Relaxed structures: amorphous SiO2/HfO2 with an oxide layer of 75% La and 25% Sr

Each slab has the added oxide between SiO2 below and HfO2 above. Learned potentials melted, quenched and relaxed it. DFT then relaxed only its middle, for up to 12 steps.

A slab (Hf24La6O107Si24Sr2), relaxed in r2SCAN:
163
Lattice="10.5 0 0 0 10.5 0 0 0 29" pbc="T T F"
O 9.89 1.242 5.023
O 2.17 0.05 5.064
O 4.675 0.869 5.089
O 7.197 1.579 5.266
O 4.207 8.718 5.425
O 5.341 3.475 5.544
Si 0.76 0.581 5.716
Si 3.661 10.243 5.694
Si 5.706 1.906 5.809
O 4.379 6.017 5.803
O 2.787 3.875 5.905
Si 8.631 1.666 6.016
Si 4.265 4.461 6.258
Si 4.683 7.5 6.416
O 0.191 9.733 6.423
O 1.183 1.843 6.641
O 8.65 3.185 6.605
O 0.354 4.46 6.574
O 6.298 7.531 6.677
Si 1.56 3.396 6.853
O 8.454 5.859 6.98
Si 9.352 4.511 7.209
O 8.646 0.603 7.259
O 3.704 10.429 7.319
O 5.608 1.663 7.426
O 1.115 7.394 7.397
Si 7.62 7.162 7.564
O 8.622 8.437 7.561
Si 9.533 9.768 7.566
O 3.813 7.754 7.772
O 4.452 4.374 7.882
Si 2.323 7.799 8.218
Si 4.726 0.668 8.349
O 2.054 3.38 8.398
O 9.582 4.357 8.805
O 5.623 10.03 9.018
O 10.212 10.013 9.005
Si 3.364 4.125 9.064
O 7.258 6.851 9.133
O 3.542 1.169 9.388
O 2.361 7.978 9.821
O 2.84 5.443 9.909
O 0.357 6.373 10.037
O 4.235 3.426 10.242
O 6.415 4.596 10.2
Si 10.013 5.014 10.206
O 6.477 1.809 10.307
Si 10.381 0.053 10.498
Si 7.236 5.948 10.479
Si 1.861 6.626 10.577
Si 5.807 3.171 10.7
Si 2.88 0.755 10.813
O 10.277 1.683 10.784
O 1.488 10.352 10.825
O 8.694 5.467 11.025
La 6.425 10.012 11.06
O 0.463 4.099 11.171
O 9.152 10.045 11.405
O 2.31 2.194 11.497
O 6.568 6.869 11.649
O 3.992 0.023 11.677
Si 0.745 2.586 11.706
O 2.004 6.662 12.162
O 5.637 3.299 12.344
Sr 3.486 4.574 12.435
O 6.611 0.898 12.973
La 8.966 1.005 13.323
O 0.43 2.461 13.258
Si 6.37 7.088 13.271
Sr 3.335 8.855 13.284
O 6.136 8.681 13.436
Si 6.047 2.276 13.61
O 4.974 6.366 13.736
O 0.287 9.416 13.832
O 7.464 2.855 14.232
O 7.603 6.593 14.224
La 0.353 6.724 14.286
O 4.786 2.244 14.59
O 2.945 4.566 14.814
O 2.311 7.298 14.903
O 8.574 10.057 15.095
O 2.972 10.409 15.148
La 2.511 2.303 15.333
Si 10.181 9.717 15.282
Hf 3.84 6.197 15.53
La 7.843 4.569 15.672
O 10.147 4.982 15.775
O 0.285 0.606 15.975
O 4.427 8.325 15.973
O 10.15 8.264 16.039
La 6.864 8.679 16.001
O 5.8 5.54 16.368
Si 3.281 9.436 16.378
O 2 9.021 17.334
O 6.769 0.003 17.414
O 1.19 2.958 17.456
O 3.877 2.85 17.632
O 6.443 2.965 17.647
O 9.099 3.012 17.584
O 3.605 5.942 17.555
O 3.992 10.342 17.576
O 9.007 6.406 17.709
Hf 0.002 4.712 17.847
O 1.086 6.418 17.77
Hf 10.361 1.335 17.855
Hf 5.092 4.555 17.996
O 9.473 9.941 17.953
Hf 5.359 1.278 18.125
Hf 10.497 8.074 18.069
O 6.903 8.191 18.603
O 1.461 0.996 19.051
Hf 2.519 2.853 19.19
Hf 7.853 3.011 19.235
O 6.665 4.897 19.224
Hf 2.561 6.44 19.232
Hf 2.75 9.754 19.236
Hf 7.844 9.977 19.162
Hf 7.824 6.564 19.281
O 1.45 4.592 19.39
O 6.681 1.224 19.619
O 9.194 1.34 19.61
O 9.217 4.639 19.645
O 1.359 8.231 19.581
O 3.96 1.19 19.712
O 3.956 4.617 19.714
O 3.905 8.125 19.679
O 9.177 8.149 19.738
O 2.794 2.925 21.346
O 8.045 2.918 21.342
O 8.039 6.428 21.343
O 2.785 9.932 21.347
O 8.035 9.929 21.34
O 2.787 6.434 21.35
O 0.072 2.926 21.534
O 5.322 2.927 21.534
O 0.065 6.428 21.541
O 5.314 6.429 21.544
O 0.063 9.929 21.541
O 5.313 9.928 21.542
Hf 4.2 1.179 21.829
Hf 9.45 1.178 21.826
Hf 4.205 4.676 21.831
Hf 9.456 4.674 21.825
Hf 4.198 8.18 21.835
Hf 9.45 8.179 21.827
Hf 1.538 2.926 22.928
Hf 6.789 2.923 22.925
Hf 1.536 6.428 22.932
Hf 6.788 6.426 22.928
Hf 1.534 9.93 22.931
Hf 6.786 9.927 22.927
O 2.829 1.179 23.304
O 8.079 1.173 23.3
O 2.832 4.677 23.299
O 8.083 4.673 23.293
O 2.827 8.184 23.307
O 8.079 8.178 23.298
O 0.386 1.182 23.356
O 5.638 1.18 23.355
O 0.392 4.676 23.355
O 5.644 4.675 23.355
O 0.386 8.179 23.354
O 5.639 8.178 23.358

A slab (Hf24La6O107Si24Sr2), relaxed in r2SCAN:
163
Lattice="10.5 0 0 0 10.5 0 0 0 29" pbc="T T F"
O 2.688 8.373 5.125
O 8.114 7.74 5.222
O 5.634 8.903 5.165
O 0.233 7.231 5.447
O 8.917 5.226 5.457
O 9.83 2.774 5.67
O 2.514 5.866 5.795
Si 4.132 8.754 5.827
O 1.936 1.716 5.946
O 7.098 3.295 5.874
Si 9.237 6.753 5.885
Si 1.753 7.309 5.973
Si 7.04 8.724 5.969
O 4.581 2.198 6.135
O 4.945 4.82 6.116
Si 8.638 3.799 6.171
O 7.721 10.191 6.188
O 3.812 10.216 6.435
O 10.269 0.332 6.541
Si 0.407 1.832 6.497
Si 5.612 3.394 6.539
Si 3.354 1.25 6.646
Si 3.883 5.871 6.69
O 4.424 7.41 6.715
Si 8.854 0.055 7.301
O 9.16 6.843 7.508
O 6.888 8.104 7.491
O 1.863 7.658 7.592
O 8.757 3.938 7.798
O 0.353 2.418 8.035
O 5.71 3.415 8.143
O 3.043 1.366 8.215
O 8.46 1.379 8.151
O 3.432 5.638 8.245
O 9.001 9.326 8.345
Si 8.254 7.881 8.363
Si 9.342 2.672 8.629
Si 2.546 6.866 8.87
Si 3.851 1.168 9.713
Si 5.567 3.76 9.727
O 7.784 7.104 9.671
O 3.622 7.696 9.719
O 4.431 10.161 9.745
O 1.389 6.331 9.882
O 5.111 2.182 10.147
O 7.078 4.398 10.08
O 9.463 2.688 10.215
O 4.481 4.688 10.405
Sr 1.623 3.442 10.495
Si 7.927 5.722 10.529
O 9.551 5.485 10.588
Si 4.137 8.888 10.704
O 2.768 1.347 10.875
O 9.66 0.11 11.005
Si 0.251 6.483 11.122
O 10.206 8.015 11.276
O 5.55 8.441 11.38
Si 9.48 1.68 11.559
O 3.059 8.96 11.879
O 7.456 6.186 11.974
Si 9.476 9.301 11.994
O 0.366 2.147 12.264
La 3.616 5.934 12.324
O 7.921 9.004 12.328
O 0.995 5.853 12.373
O 8.181 1.756 12.478
O 2.848 3.895 12.457
Si 6.366 8.814 12.751
La 1.873 0.165 12.912
Sr 4.775 2.556 13.038
O 5.551 4.862 13.226
Si 6.729 5.918 13.385
O 10.196 9.776 13.366
O 5.813 10.039 13.624
O 6.102 7.449 13.72
La 1.226 3.953 14.15
O 2.483 1.88 14.341
O 7.859 5.486 14.405
La 8.511 0.806 14.6
O 3.215 5.507 14.724
O 9.744 2.799 14.914
O 3.249 10.154 15.125
O 4.529 2.208 15.584
Hf 8.562 4.165 15.628
O 7.649 9.332 15.56
Si 3.168 1.184 15.748
O 10.321 5.348 15.65
O 7.262 2.565 15.902
La 5.256 9.039 15.871
O 5.928 5.109 16.548
Hf 3.918 5.231 16.471
O 1.818 1.66 16.731
O 9.883 0.128 16.992
O 1.948 4.722 17.148
Hf 5.777 2.159 17.194
O 4.085 0.582 17.292
O 3.974 7.065 17.307
Hf 8.344 9.086 17.349
Hf 0.193 5.887 17.501
O 6.892 7.696 17.536
O 6.906 0.381 17.562
Si 0.62 0.959 17.637
O 8.733 4.804 17.582
O 9.75 7.686 17.712
O 4.035 3.516 17.914
Hf 6.895 5.819 18.164
O 0.103 2.292 18.477
O 6.679 3.579 18.585
O 1.591 7.015 18.633
O 1.465 10.459 18.618
Hf 1.852 3.548 18.783
Hf 3.57 0.205 19.232
O 0.217 4.666 19.197
Hf 3.518 7.042 19.266
O 5.174 9.453 19.283
O 5.277 1.643 19.424
Hf 8.884 3.598 19.384
O 5.297 5.762 19.378
Hf 6.745 0.159 19.541
O 8.238 9.276 19.558
Hf 4.912 3.748 19.68
La 0.285 8.627 19.659
O 2.786 2.066 19.922
O 2.94 5.063 19.897
O 8.05 1.833 20.01
O 8.017 5.314 19.976
O 2.784 8.842 20.005
O 4.149 0.123 21.596
O 9.398 0.125 21.595
O 4.144 3.633 21.593
O 9.395 3.625 21.595
O 4.15 7.125 21.593
O 9.399 7.128 21.592
O 1.622 0.127 21.79
O 6.872 0.126 21.786
O 1.619 3.626 21.79
O 6.869 3.627 21.789
O 1.625 7.128 21.784
O 6.874 7.128 21.792
Hf 2.735 1.877 22.079
Hf 7.986 1.877 22.079
Hf 2.738 5.378 22.077
Hf 7.986 5.377 22.078
Hf 2.741 8.878 22.079
Hf 7.991 8.877 22.08
Hf 0.153 0.124 23.178
Hf 5.406 0.125 23.177
Hf 0.149 3.625 23.179
Hf 5.398 3.627 23.176
Hf 0.156 7.127 23.174
Hf 5.403 7.126 23.178
O 4.109 1.882 23.548
O 9.359 5.38 23.549
O 1.299 1.875 23.606
O 6.549 1.875 23.602
O 9.358 1.877 23.552
O 1.299 5.377 23.6
O 4.106 5.38 23.553
O 6.548 5.375 23.603
O 1.306 8.875 23.602
O 4.114 8.876 23.553
O 6.555 8.878 23.604
O 9.365 8.878 23.552

A slab (Hf24La6O107Si24Sr2), relaxed in r2SCAN:
163
Lattice="10.5 0 0 0 10.5 0 0 0 30" pbc="T T F"
O 8.064 9.692 5.438
O 6.904 7.275 5.679
O 8.141 2.042 5.879
O 1.685 6.778 5.949
O 1.143 9.414 5.943
O 9.667 7.594 5.954
O 4.306 6.373 6.076
Si 8.178 8.204 6.143
O 1.596 1.596 6.257
O 2.412 4.269 6.317
Si 8.206 0.493 6.433
Si 0.683 7.931 6.477
O 10.346 3.455 6.632
Si 2.838 5.842 6.603
Si 5.647 7.048 6.731
Si 0.858 0.258 6.825
O 9.749 0.4 6.947
Si 1.409 3.101 6.89
Si 8.802 3.103 6.956
O 8.108 4.556 7.131
O 6.993 0.261 7.528
O 5.395 8.51 7.461
O 7.948 8.412 7.764
O 6.148 6.028 7.88
O 0.767 7.976 8.107
O 2.857 6.079 8.197
Si 6.639 9.309 8.196
O 1.36 10.481 8.348
O 8.52 2.298 8.352
Si 7.375 5.182 8.448
O 1.627 2.932 8.477
Si 0.899 9.18 9.198
O 6.852 3.969 9.382
O 8.351 6.023 9.447
Si 3.308 5.77 9.721
Si 7.83 2.724 9.751
O 6.425 9.339 9.78
O 3.424 4.175 9.915
Si 2.176 3.15 9.97
O 10.039 9.417 10.031
O 4.73 6.407 10.154
O 2.114 8.879 10.226
O 6.951 1.669 10.587
O 2.706 1.808 10.68
O 9.036 3.063 10.726
O 1.006 3.869 10.801
O 2.216 6.337 10.798
O 4.315 10.264 11.031
Si 8.322 6.241 11.068
Si 5.701 9.449 11.216
Si 1.936 7.821 11.427
O 8.444 7.811 11.42
Si 9.682 8.867 11.541
Si 10.116 3.841 11.614
Si 5.384 6.463 11.646
O 6.868 5.782 11.667
Si 3.626 1.048 11.774
O 9.477 5.346 11.785
O 0.416 7.872 11.929
O 5.538 8.044 11.964
Si 6.498 1.428 12.121
O 4.942 1.969 12.259
O 6.532 10.324 12.315
O 9.535 10.032 12.595
O 4.5 5.72 12.749
O 2.838 7.956 12.738
O 10.372 3.113 13.005
O 2.786 0.635 13.058
O 7.301 2.17 13.31
Hf 2.649 6.143 13.774
La 0.512 0.674 13.94
Sr 5.413 3.912 14.151
O 3.024 4.276 14.399
O 0.789 6.062 14.43
Sr 3.648 9.489 14.703
Si 7.71 1.963 14.943
La 10.161 4.061 15.127
O 9.227 1.535 15.207
O 1.309 9.498 15.25
O 3.115 7.165 15.356
O 7.606 3.514 15.463
O 6.638 0.936 15.567
O 1.418 2.839 15.882
Si 2.835 3.622 15.909
O 5.624 5.72 15.913
O 4.094 2.621 16.1
La 0.706 7.61 16.273
O 4.884 8.662 16.805
La 7.152 9.626 16.834
O 2.968 4.876 16.973
O 9.666 5.451 16.959
Hf 4.2 6.595 16.972
O 9.187 8.544 17.213
La 7.218 5.048 17.324
La 4.475 1.885 18.291
O 2.986 7.455 18.419
O 6.011 3.57 18.63
O 5.707 7.037 18.628
O 3.191 10.422 18.631
O 8.485 0.271 18.701
O 5.893 10.406 18.678
O 0.424 7.167 18.817
O 0.488 0.157 18.896
O 0.648 3.487 18.853
Hf 10.021 5.258 18.941
Hf 4.408 8.889 18.994
O 8.627 3.636 19.064
Hf 9.769 8.999 19.111
Hf 9.766 1.867 19.328
O 8.289 6.174 19.357
O 2.974 2.021 20.128
O 2.947 5.346 20.24
Hf 1.98 0.127 20.286
Hf 7.102 0.093 20.337
Hf 1.949 7.111 20.272
Hf 6.822 7.06 20.331
O 8.166 8.763 20.269
Hf 6.971 3.412 20.369
Hf 1.93 3.691 20.429
O 3.06 8.815 20.593
O 5.79 1.779 20.748
O 8.317 1.759 20.716
O 0.432 5.34 20.812
O 5.696 8.843 20.759
O 0.524 8.854 20.789
O 0.531 1.808 20.875
O 6.095 5.245 20.877
O 1.696 0.062 22.471
O 6.945 0.069 22.478
O 1.696 3.569 22.472
O 6.951 3.566 22.48
O 1.7 7.065 22.471
O 6.951 7.059 22.476
O 4.42 0.068 22.673
O 9.666 0.065 22.663
O 4.421 3.565 22.665
O 9.672 3.569 22.676
O 4.424 7.065 22.673
O 9.672 7.069 22.668
Hf 0.281 1.815 22.951
Hf 5.536 1.817 22.963
Hf 0.287 5.319 22.957
Hf 5.538 5.314 22.959
Hf 0.285 8.819 22.953
Hf 5.534 8.817 22.959
Hf 2.945 0.065 24.058
Hf 8.199 0.065 24.06
Hf 2.948 3.565 24.055
Hf 8.2 3.566 24.066
Hf 2.948 7.064 24.059
Hf 8.201 7.066 24.061
O 1.649 1.815 24.424
O 6.902 1.82 24.439
O 1.65 5.321 24.434
O 6.902 5.315 24.438
O 1.653 8.817 24.428
O 6.905 8.815 24.43
O 4.09 1.82 24.484
O 9.344 1.811 24.48
O 4.092 5.311 24.479
O 9.346 5.321 24.484
O 4.094 8.815 24.484
O 9.347 8.818 24.481

A slab (Hf24La6O107Si24Sr2), relaxed in r2SCAN:
163
Lattice="10.5 0 0 0 10.5 0 0 0 30" pbc="T T F"
O 3.106 8.949 5.451
O 0.48 10.253 5.48
O 5.95 8.423 5.603
O 4.925 0.256 5.932
O 8.492 9.428 6.039
Si 4.584 9.181 6.129
O 8.967 1.576 6.181
Si 1.683 9.349 6.174
O 7.892 6.78 6.277
Si 9.61 0.079 6.359
Si 7.364 8.308 6.447
O 0.907 7.991 6.568
O 6.48 2.259 6.695
O 8.209 4.13 6.871
O 10.202 5.732 6.99
Si 5.309 1.259 7.136
Si 8.014 2.541 7.103
Si 8.597 5.654 7.221
O 3.987 2.076 7.504
O 2.145 10.183 7.486
Si 0.682 6.831 7.646
O 4.511 8.769 7.723
O 10.131 0.107 7.916
O 2.105 6.207 8.018
O 7.072 8.589 8.03
O 5.833 0.377 8.399
Si 1.116 0.447 8.479
O 1.533 2.036 8.464
O 8.243 2.182 8.675
Si 3.064 2.583 8.703
Si 5.747 9.278 8.669
O 3.358 4.165 8.77
O 8.265 6.064 8.771
O 0.012 7.313 9.051
Si 2.675 5.5 9.337
O 3.853 6.449 9.954
O 1.09 0.028 10.071
O 5.539 8.554 10.092
O 3.414 2.109 10.218
Si 8.314 2.407 10.277
O 1.488 5.056 10.325
Si 7.96 5.577 10.258
O 8.434 4.035 10.535
O 6.369 5.836 10.482
Si 5.224 7.016 10.625
Si 10.028 7.645 10.569
O 9.52 9.177 10.764
O 9.526 1.47 10.863
Si 10.322 0.056 11.126
O 7.015 1.937 11.124
O 8.841 6.646 11.094
O 0.813 7.315 11.514
Si 3.488 2.006 11.842
Si 1.32 5.739 11.778
O 3.638 0.476 12.192
O 5.11 7.245 12.193
O 4.859 2.829 12.325
Si 6.389 2.305 12.594
O 2.707 5.917 12.563
O 2.36 2.835 12.711
O 0.151 10.48 12.73
O 0.248 5.064 12.75
La 3.881 9.045 13.147
O 7.073 3.596 13.273
O 6.459 0.979 13.538
La 4.94 5.269 13.527
O 1.786 8.897 14.132
Si 0.363 9.649 14.145
La 9.259 3.937 14.194
O 9.806 8.395 14.33
Si 2.345 2.992 14.385
La 1.396 6.513 14.514
O 3.995 7.263 14.674
O 3.217 4.347 14.841
O 7.254 7.475 14.821
O 2.977 1.64 14.95
O 0.875 3.316 14.979
Si 6.549 0.506 15.131
O 9.461 5.995 15.167
Si 8.788 7.486 15.314
O 5.448 9.765 15.329
O 0.324 0.058 15.502
O 8.039 0.065 15.515
O 5.445 5.533 15.876
Hf 5.582 7.573 15.953
O 6.121 1.711 16.122
O 9.082 2.711 16.32
O 1.673 5.859 16.598
Hf 9.458 0.816 16.716
La 4.023 1.06 16.818
O 8.957 8.004 16.834
Hf 3.632 5.285 16.855
O 3.336 3.28 17.329
O 3.843 7.392 17.332
La 0.564 3.821 17.677
O 6.294 7.601 17.811
Sr 0.928 8.168 17.777
Sr 7.249 3.341 17.983
O 8.949 10.156 18.346
O 2.965 10.078 18.365
O 10.356 1.646 18.502
O 5.36 4.777 18.613
O 9.277 4.758 18.583
Hf 7.938 8.395 18.698
O 2.645 5.116 18.806
O 5.998 9.79 18.805
Hf 4.345 8.513 18.932
O 5.145 1.931 19.142
Hf 3.826 3.411 19.317
O 9.751 7.555 19.336
O 2.289 8.01 19.702
O 2.36 2.161 19.833
O 7.745 1.821 19.926
Hf 9.369 0.675 20.08
O 7.462 7.05 20.139
Hf 2.416 0.268 20.223
Hf 9.302 5.845 20.24
Hf 6.161 0.599 20.284
Hf 5.993 5.729 20.309
O 4.53 7.131 20.338
Hf 2.53 6.23 20.436
O 0.716 5.185 20.745
O 7.831 9.846 20.719
O 0.604 10.176 20.727
O 7.638 4.616 20.828
O 4.243 10.022 20.776
O 4.142 4.636 20.903
O 2.448 0.656 22.449
O 5.949 0.655 22.452
O 9.45 0.657 22.452
O 2.451 5.908 22.458
O 5.95 5.903 22.455
O 9.453 5.908 22.455
O 2.453 3.38 22.647
O 5.952 3.377 22.649
O 5.953 8.627 22.647
O 9.451 8.629 22.649
O 9.453 3.38 22.652
O 2.453 8.629 22.65
Hf 0.702 4.495 22.94
Hf 4.203 4.494 22.938
Hf 7.702 4.492 22.937
Hf 0.701 9.743 22.933
Hf 4.204 9.741 22.932
Hf 7.703 9.743 22.936
Hf 2.452 1.905 24.035
Hf 5.951 1.905 24.038
Hf 9.452 1.905 24.038
Hf 2.451 7.157 24.043
Hf 5.952 7.156 24.039
Hf 9.451 7.157 24.04
O 0.701 0.61 24.405
O 4.202 0.61 24.403
O 7.703 0.609 24.41
O 0.701 5.862 24.413
O 4.203 5.86 24.411
O 7.702 5.86 24.408
O 0.705 3.05 24.462
O 4.202 3.051 24.463
O 7.701 3.051 24.464
O 0.701 8.304 24.462
O 4.203 8.302 24.463
O 7.7 8.302 24.463

A slab (Hf24La6O107Si24Sr2), relaxed in r2SCAN:
163
Lattice="10.5 0 0 0 10.5 0 0 0 29" pbc="T T F"
O 5.563 3.87 5.009
O 8.309 4.967 5.024
O 2.836 3.386 5.244
O 0.028 6.51 5.283
O 0.514 9.245 5.399
O 0.252 3.848 5.507
O 1.137 1.319 5.701
Si 7.028 4.199 5.711
Si 9.777 5.136 5.745
O 6.629 0.207 5.904
O 9.182 0.542 5.923
O 7.637 2.713 5.919
Si 4.324 3.213 5.886
O 4.456 1.588 6.014
Si 1.472 2.885 5.98
Si 0.607 7.782 6.113
O 4.326 9.26 6.063
Si 0.201 0.11 6.234
Si 7.81 1.194 6.419
O 2.194 7.564 6.431
Si 5.103 0.162 6.456
O 6.644 5.121 7.006
Si 3.623 8.075 7.002
O 4.559 6.758 7.215
O 4.365 4.037 7.308
O 9.522 5.233 7.332
O 10.154 7.907 7.436
O 1.792 2.909 7.571
Si 5.218 5.362 7.774
O 0.399 10.289 7.855
O 7.838 1.337 8.021
O 5.194 0.178 8.063
O 3.38 8.829 8.427
Si 10.381 8.952 8.668
O 10.226 1.991 8.924
Si 9.434 4.936 8.903
Si 1.007 2.968 8.974
Si 8.636 2.13 9.22
O 8.343 3.749 9.175
Si 4.392 9.873 9.232
O 0.42 4.432 9.308
O 5.186 5.215 9.362
O 8.941 8.905 9.438
O 9.095 6.264 9.729
O 0.964 8.586 9.821
O 2.086 2.515 10.051
O 5.216 8.784 10.12
O 3.906 0.611 10.211
Si 8.757 7.647 10.475
O 2.677 5.276 10.595
O 8.353 1.572 10.7
Si 4.256 4.99 10.671
Si 3.294 1.969 10.915
O 7.275 7.487 11.03
O 4.367 3.324 11.12
Si 5.722 7.775 11.285
Si 0.821 8.452 11.443
O 4.917 6.296 11.502
O 9.783 7.957 11.711
Si 1.813 5.588 11.995
O 1.827 7.299 12.01
O 0.337 5.061 12.158
O 1.258 9.809 12.163
Si 8.89 1.522 12.289
O 2.718 1.51 12.354
O 0.053 1.677 12.351
O 5.528 8.454 12.712
O 8.458 0.147 12.932
Si 1.313 0.789 12.898
O 8.271 2.857 13.016
O 2.805 5.253 13.206
Sr 5.846 3.03 13.369
La 3.808 7.259 13.754
La 9.593 4.603 14.02
Sr 7.42 9.003 14.1
O 7.936 6.389 14.165
O 5.355 5.341 14.34
O 1.351 0.57 14.479
O 4.034 2.466 14.966
O 6.522 1.016 15.129
Si 6.73 5.858 15.103
O 4.344 9.451 15.272
O 7.24 4.454 15.795
O 0.553 5.362 15.78
Hf 4.777 0.877 15.876
O 3.273 6.771 15.947
O 9.918 2.784 15.961
O 6.155 7.165 15.966
La 3.998 4.373 16.245
La 0.666 0.386 16.664
La 7.724 2.309 16.752
O 0.105 8.443 16.76
Hf 1.382 6.904 16.927
Hf 4.633 8.284 16.918
O 5.265 2.547 17.328
Hf 0.21 3.967 17.351
O 5.154 10.264 17.569
O 2.782 8.376 17.692
O 2.097 5.024 17.758
O 1.541 2.493 17.915
O 9.115 0.252 17.978
O 9.62 5.643 18.011
O 5.212 5.026 18.421
O 9.059 3.104 18.596
O 1.922 0.063 18.691
O 5.632 8.097 18.715
La 9.113 8.198 18.749
O 1.047 7.043 19.029
O 6.851 1.567 19.309
Hf 5.369 3.051 19.308
Hf 2.111 8.743 19.566
Hf 5.549 10.289 19.551
O 4.197 1.457 19.698
Hf 2.044 1.735 19.715
Hf 8.862 4.875 19.678
Hf 2.18 5.434 19.74
O 7.679 6.577 19.689
Hf 8.858 1.025 19.785
Hf 5.619 6.395 19.766
O 3.575 6.811 20.012
O 7.46 9.671 20.129
O 3.515 3.877 20.161
O 7.024 4.074 20.218
O 0.356 4.454 20.179
O 0.175 9.205 20.198
O 0.166 1.65 20.257
O 3.859 9.414 20.276
O 1.996 0.208 21.813
O 5.501 0.206 21.812
O 9 0.209 21.813
O 2.005 5.458 21.826
O 5.504 5.457 21.826
O 9.007 5.463 21.832
O 2 2.932 22.018
O 5.503 2.931 22.015
O 9.003 2.935 22.021
O 2.005 8.178 22.01
O 5.503 8.176 22.011
O 9.004 8.181 22.019
Hf 0.253 4.049 22.314
Hf 3.753 4.046 22.307
Hf 7.253 4.049 22.312
Hf 0.255 9.297 22.295
Hf 3.754 9.295 22.293
Hf 7.252 9.294 22.297
Hf 2 1.456 23.401
Hf 5.501 1.456 23.4
Hf 9 1.456 23.402
Hf 2.006 6.712 23.408
Hf 5.504 6.71 23.409
Hf 9.006 6.713 23.415
O 0.248 0.162 23.77
O 3.751 0.163 23.764
O 7.25 0.162 23.769
O 0.251 2.603 23.835
O 3.751 2.604 23.83
O 7.25 2.604 23.834
O 0.261 5.416 23.79
O 3.756 5.415 23.781
O 7.254 5.415 23.787
O 0.258 7.859 23.828
O 3.754 7.86 23.829
O 7.252 7.858 23.83

A slab (Hf24La6O107Si24Sr2), relaxed in r2SCAN:
163
Lattice="10.5 0 0 0 10.5 0 0 0 29" pbc="T T F"
O 8.124 0.929 5.037
O 9.106 3.44 5.238
O 7.974 6.078 5.181
O 0.269 1.223 5.309
O 7.489 8.835 5.255
O 5.513 0.102 5.351
Si 9.298 1.867 5.676
Si 7.098 10.354 5.699
O 2.879 0.58 5.85
O 4.642 2.486 5.942
Si 7.268 7.373 5.935
Si 8.251 4.642 5.96
O 5.643 7.14 5.975
O 1.047 9.253 6.114
Si 1.318 0.357 6.23
Si 4.408 0.924 6.234
O 6.774 4.021 6.16
O 4.247 4.987 6.197
O 2.831 7.26 6.294
Si 5.257 3.793 6.629
Si 4.265 6.544 6.617
Si 1.547 7.996 7.02
O 7.22 0.104 7.311
O 9.171 1.807 7.296
O 9.016 5.047 7.349
O 0.276 7.023 7.303
O 8.074 7.434 7.368
O 4.71 0.629 7.824
O 1.049 0.831 7.767
Si 9.333 6.546 7.923
O 5.75 8.758 8.128
O 5.366 3.629 8.241
O 4.401 6.579 8.239
Si 10.263 1.562 8.448
O 2.059 8.61 8.428
Si 6.03 10.327 8.365
O 2.837 3.448 8.801
O 0.227 2.939 9.189
Si 5.052 7.738 9.171
Si 4.313 3.736 9.421
O 9.431 6.454 9.47
O 9.566 0.631 9.569
O 6.37 0.205 9.877
Si 1.626 3.319 9.931
Si 2.455 8.663 9.982
O 4.071 8.706 10.025
O 5.951 6.957 10.236
O 1.28 4.729 10.632
O 2.121 7.264 10.711
O 1.872 9.993 10.666
O 2.093 2.143 10.914
O 4.663 3.964 10.887
Sr 9.011 4.69 10.913
Si 9.479 0.105 11.097
O 9.671 9.009 11.122
Si 6.532 0.039 11.492
Si 1.467 6.081 11.563
O 8.044 6.914 11.637
Si 1.732 0.749 11.703
Si 6.479 7.325 11.726
O 8.072 0.535 11.791
O 6.439 8.961 11.942
O 0.103 0.903 11.964
O 10.482 6.58 11.969
Si 9.356 7.739 12.088
O 5.462 0.871 12.312
O 7.794 3.715 12.726
O 2.209 5.648 12.906
O 2.562 0.553 13.015
O 5.886 6.556 12.969
La 5.83 4.125 13.565
O 9.09 8.244 13.581
Hf 4.393 0.115 13.919
O 0.103 4.279 13.87
La 9.13 2.386 14.182
Si 1.248 5.335 14.286
O 4.188 8.718 14.266
O 0.796 6.874 14.713
O 0.036 10.498 14.739
La 6.643 8.209 14.917
O 6.133 0.05 15.038
O 6.982 2.733 15.232
Hf 10.34 8.602 15.208
O 3.827 1.344 15.338
O 2.328 4.968 15.415
O 5.401 5.53 15.528
La 3.299 7.252 15.893
La 1.485 0.884 16.203
O 10.305 2.478 16.265
O 8.731 8.589 16.323
Hf 5.705 1.558 16.467
O 1.466 8.878 16.517
O 5.442 8.069 16.705
O 4.713 3.327 16.878
Si 5.245 4.853 17.009
La 8.717 3.69 17.65
Sr 2.143 3.92 17.59
O 3.971 5.606 17.793
O 4.323 0.355 17.883
O 6.963 2.206 17.9
O 6.633 5.108 17.856
O 0.089 5.041 17.959
O 6.973 10.251 18.103
O 0.016 10.367 18.121
O 3.363 8.156 18.309
Hf 8.688 9.108 18.322
Hf 5.368 8.898 18.508
Hf 1.471 8.78 18.676
O 7.342 7.776 18.826
O 10.168 7.762 18.758
O 1.852 1.901 18.956
O 8.989 2.219 19.53
Hf 7.032 1.191 19.639
Hf 0.109 1.083 19.726
Hf 3.753 1.104 19.68
Hf 0.148 5.966 19.672
Hf 6.797 6.045 19.718
Hf 3.553 6.328 19.737
O 5.284 2.209 19.918
O 5.213 7.439 19.931
O 8.704 5.191 20.046
O 1.744 7.301 19.989
O 1.881 4.84 20.092
O 1.795 10.132 20.144
O 8.796 10.186 20.129
O 5.169 4.968 20.222
O 5.271 10.165 20.195
O 0.028 0.825 21.813
O 3.527 0.832 21.81
O 7.028 0.832 21.812
O 0.031 6.075 21.817
O 3.528 6.084 21.814
O 7.027 6.085 21.817
O 0.03 3.549 22.007
O 3.529 3.557 22.01
O 7.032 3.559 22.005
O 0.028 8.799 21.998
O 3.529 8.806 22.012
O 7.027 8.806 22.01
Hf 1.778 4.671 22.299
Hf 5.28 4.675 22.295
Hf 8.782 4.673 22.299
Hf 1.777 9.919 22.291
Hf 5.278 9.923 22.297
Hf 8.779 9.922 22.292
Hf 0.028 2.082 23.398
Hf 3.527 2.084 23.395
Hf 7.029 2.088 23.394
Hf 0.028 7.337 23.396
Hf 3.528 7.335 23.401
Hf 7.028 7.338 23.401
O 1.777 0.789 23.763
O 5.275 0.794 23.766
O 8.777 0.792 23.765
O 1.776 3.231 23.828
O 5.281 3.235 23.82
O 8.779 3.234 23.825
O 1.781 6.042 23.771
O 5.276 6.044 23.769
O 8.779 6.044 23.77
O 1.773 8.484 23.822
O 5.279 8.486 23.829
O 8.782 8.486 23.821
